Relaxed structures: Cmcm ZrSi(001) on P63/mmc Cr2AlC(0001)

3 cells of ZrSi(001) on 8 of Cr2AlC(0001), with [3-10] along [5-4-10]; the film is strained by +0.1% and −1.5% in the plane and +0.5% along its normal. The learned potential PET-MAD placed the film on the substrate, for up to three pairs of terminations. DFT then relaxed up to 6 Å on each side of the interface, with the rest of the substrate held and the rest of the film rigid, and the same atoms of each slab alone.

The interface (16 Al, 16 C, 32 Cr, 21 Si and 21 Zr atoms), relaxed in r2SCAN+rVV10:
106
Lattice="-1.4121 7.3376 0 -7.0606 -2.4459 0 0 0 38.4" pbc="T T F"
Al -7.065 -0.809 7.133
Al -4.241 -0.809 7.133
Al -5.653 1.637 7.133
Al -2.829 1.637 7.133
Al -7.065 4.082 7.133
Al -4.241 4.082 7.133
Al -1.417 4.082 7.133
Al -2.829 6.528 7.133
Cr -5.649 -1.628 9.309
Cr -7.061 0.818 9.309
Cr -4.237 0.818 9.309
Cr -1.412 0.818 9.309
Cr -5.649 3.264 9.309
Cr -2.824 3.264 9.309
Cr -4.236 5.71 9.309
Cr -1.412 5.71 9.309
C -5.649 0.004 10.367
C -2.824 0.004 10.367
C 0 0.004 10.367
C -7.061 2.45 10.367
C -4.236 2.45 10.367
C -1.412 2.45 10.367
C -5.649 4.895 10.367
C -2.824 4.895 10.367
Cr -7.06 -0.813 11.448
Cr -4.235 -0.813 11.448
Cr -5.647 1.633 11.448
Cr -2.823 1.633 11.448
Cr -7.06 4.079 11.448
Cr -4.235 4.079 11.448
Cr -1.411 4.079 11.448
Cr -2.823 6.525 11.448
Al -5.667 -1.631 13.544
Al -7.052 0.813 13.529
Al -4.243 0.836 13.544
Al -1.412 0.848 13.519
Al -5.674 3.249 13.519
Al -2.81 3.266 13.525
Al -4.263 5.725 13.513
Al -1.406 5.697 13.525
Cr -4.277 4.065 15.548
Cr -2.833 6.567 15.548
Cr -4.267 -0.796 15.618
Cr -2.793 1.644 15.636
Cr -7.054 4.046 15.637
Cr -1.345 4.04 15.643
Cr -7.058 -0.799 15.656
Cr -5.659 1.623 15.657
C -2.846 4.907 16.495
C -2.811 0.019 16.678
C -4.226 2.467 16.674
C -5.656 4.874 16.679
C -1.424 7.321 16.674
C -5.657 0.007 16.761
C -7.051 2.426 16.787
C -1.388 2.45 16.786
Cr -4.223 5.702 17.631
Cr -5.662 -1.668 17.744
Cr -4.209 0.848 17.744
Cr -2.842 3.379 17.674
Cr -1.522 5.666 17.674
Cr -1.386 0.808 17.793
Cr -5.626 3.245 17.795
Cr -7.012 0.789 17.934
Si -3.067 5.031 19.649
Si -6.945 -1.315 19.763
Si -5.159 1.778 19.763
Zr -4.146 -0.869 19.935
Zr -2.336 2.304 20.004
Zr -7.4 3.314 20.005
Zr -1.428 -0.252 21.754
Zr -6.641 0.572 21.784
Si -3.844 1.088 21.81
Zr -4.734 3.807 21.754
Si -1.924 4.37 21.755
Si -7.103 5.228 21.81
Si -3.253 5.139 23.645
Si -7.028 -1.38 23.663
Zr -4.186 -0.847 23.683
Si -5.143 1.884 23.662
Zr -2.314 2.421 23.666
Zr -7.492 3.235 23.665
Zr -1.46 -0.242 25.535
Zr -6.638 0.573 25.535
Si -3.815 1.109 25.536
Zr -4.755 3.834 25.535
Si -1.933 4.37 25.536
Si -7.11 5.185 25.536
Si -7.023 -1.382 27.401
Zr -4.19 -0.845 27.398
Si -5.14 1.879 27.401
Zr -2.307 2.416 27.398
Zr -7.484 3.231 27.398
Si -3.257 5.14 27.401
Zr -1.464 -0.246 29.302
Zr -6.641 0.569 29.302
Si -3.823 1.118 29.271
Zr -4.759 3.83 29.302
Si -1.94 4.379 29.271
Si -7.118 5.194 29.271
Zr -4.193 -0.844 31.036
Zr -2.31 2.417 31.036
Zr -7.488 3.233 31.036
Si -6.907 -1.453 31.22
Si -5.024 1.808 31.22
Si -3.142 5.069 31.22

The strained slab of Cmcm ZrSi(001) alone (21 Si and 21 Zr atoms), relaxed in r2SCAN+rVV10:
42
Lattice="-1.4121 7.3376 0 -7.0606 -2.4459 0 0 0 25.6" pbc="T T F"
Si -6.925 -1.446 7.09
Si -5.042 1.815 7.09
Si -3.159 5.076 7.09
Zr -4.203 -0.843 7.299
Zr -2.32 2.418 7.299
Zr -7.498 3.233 7.299
Zr -1.451 -0.257 9.033
Zr -6.629 0.558 9.033
Zr -4.746 3.819 9.033
Si -3.82 1.109 9.05
Si -1.937 4.37 9.05
Si -7.114 5.186 9.05
Si -7.017 -1.391 10.935
Zr -4.189 -0.852 10.93
Si -5.134 1.87 10.935
Zr -2.306 2.409 10.93
Zr -7.484 3.224 10.93
Si -3.251 5.131 10.935
Zr -1.456 -0.251 12.8
Zr -6.633 0.564 12.8
Si -3.811 1.1 12.801
Zr -4.751 3.825 12.8
Si -1.928 4.361 12.801
Si -7.106 5.176 12.801
Si -7.019 -1.391 14.666
Zr -4.186 -0.854 14.663
Si -5.136 1.87 14.666
Zr -2.303 2.407 14.663
Zr -7.48 3.223 14.663
Si -3.253 5.131 14.666
Si -3.819 1.109 16.536
Si -1.936 4.37 16.536
Si -7.114 5.185 16.536
Zr -1.46 -0.255 16.567
Zr -6.637 0.561 16.567
Zr -4.755 3.822 16.567
Zr -4.189 -0.853 18.301
Zr -2.306 2.408 18.301
Zr -7.484 3.224 18.301
Si -6.903 -1.462 18.485
Si -5.02 1.799 18.485
Si -3.137 5.06 18.485

The interface (16 Al, 16 C, 32 Cr, 21 Si and 21 Zr atoms), relaxed in r2SCAN+rVV10:
106
Lattice="-1.4121 7.3376 0 -7.0606 -2.4459 0 0 0 38.4" pbc="T T F"
Cr -7.058 -0.815 7.104
Cr -4.234 -0.815 7.104
Cr -5.646 1.631 7.104
Cr -2.822 1.631 7.104
Cr -7.058 4.077 7.104
Cr -4.234 4.077 7.104
Cr -1.41 4.077 7.104
Cr -2.822 6.523 7.104
C -7.059 -2.445 8.115
C -5.647 0.001 8.115
C -2.823 0.001 8.115
C -7.059 2.447 8.115
C -4.235 2.447 8.115
C -1.41 2.447 8.115
C -5.647 4.893 8.115
C -2.823 4.893 8.115
Cr -5.645 -1.629 9.209
Cr -7.057 0.817 9.209
Cr -4.232 0.817 9.209
Cr -1.408 0.816 9.209
Cr -5.645 3.262 9.209
Cr -2.82 3.262 9.209
Cr -4.232 5.708 9.209
Cr -1.408 5.708 9.209
Al -7.061 -0.815 11.309
Al -4.236 -0.815 11.309
Al -5.648 1.631 11.309
Al -2.824 1.631 11.309
Al -7.061 4.076 11.309
Al -4.236 4.076 11.309
Al -1.412 4.076 11.309
Al -2.824 6.522 11.309
Cr -5.655 -1.628 13.376
Cr -7.056 0.807 13.389
Cr -4.239 0.816 13.386
Cr -1.408 0.815 13.401
Cr -5.64 3.256 13.375
Cr -2.824 3.263 13.387
Cr -4.225 5.709 13.384
Cr -1.416 5.714 13.378
C -7.052 2.448 14.441
C -5.644 4.886 14.435
C -7.06 -2.443 14.466
C -5.652 -0.004 14.464
C -2.814 -0.006 14.466
C -4.236 2.446 14.462
C -1.4 2.441 14.471
C -2.821 4.898 14.463
Cr -4.237 -0.83 15.492
Cr -5.65 1.629 15.537
Cr -2.823 1.629 15.515
Cr -7.057 4.079 15.489
Cr -4.238 4.082 15.531
Cr -1.399 4.086 15.497
Cr -7.04 -0.828 15.569
Cr -2.805 6.516 15.562
Al -4.283 0.777 17.546
Al -5.656 3.265 17.542
Al -2.82 3.312 17.531
Al -7.135 0.826 17.585
Al -4.261 5.757 17.563
Al -5.656 -1.653 17.699
Al -1.555 0.9 17.682
Al -1.39 5.742 17.665
Si -4.008 4.364 19.845
Si -5.872 1.123 19.885
Si -0.698 0.294 19.983
Zr -3.518 -0.32 20.065
Zr -1.574 3.029 20.073
Zr -6.798 3.835 20.071
Zr -6.273 -0.828 21.908
Si -2.02 1.054 21.884
Si -7.176 1.879 21.886
Zr -4.384 2.426 21.877
Si -5.304 5.117 21.886
Zr -2.51 5.684 21.902
Zr -3.522 -0.247 23.791
Si -0.702 0.298 23.781
Si -5.872 1.115 23.78
Zr -1.639 3.011 23.791
Zr -6.821 3.83 23.792
Si -3.991 4.37 23.779
Zr -6.255 -0.839 25.655
Si -2.025 1.057 25.656
Si -7.202 1.873 25.656
Zr -4.372 2.422 25.655
Si -5.32 5.134 25.656
Zr -2.49 5.683 25.655
Zr -3.53 -0.244 27.518
Si -0.695 0.295 27.521
Si -5.873 1.11 27.521
Zr -1.647 3.017 27.518
Zr -6.825 3.833 27.518
Si -3.99 4.371 27.521
Zr -6.257 -0.845 29.422
Si -2.013 1.055 29.391
Si -7.191 1.87 29.391
Zr -4.374 2.417 29.422
Si -5.308 5.131 29.391
Zr -2.491 5.678 29.422
Zr -3.527 -0.246 31.156
Zr -1.644 3.015 31.156
Zr -6.822 3.83 31.156
Si -0.815 0.36 31.34
Si -5.992 1.175 31.34
Si -4.11 4.436 31.34
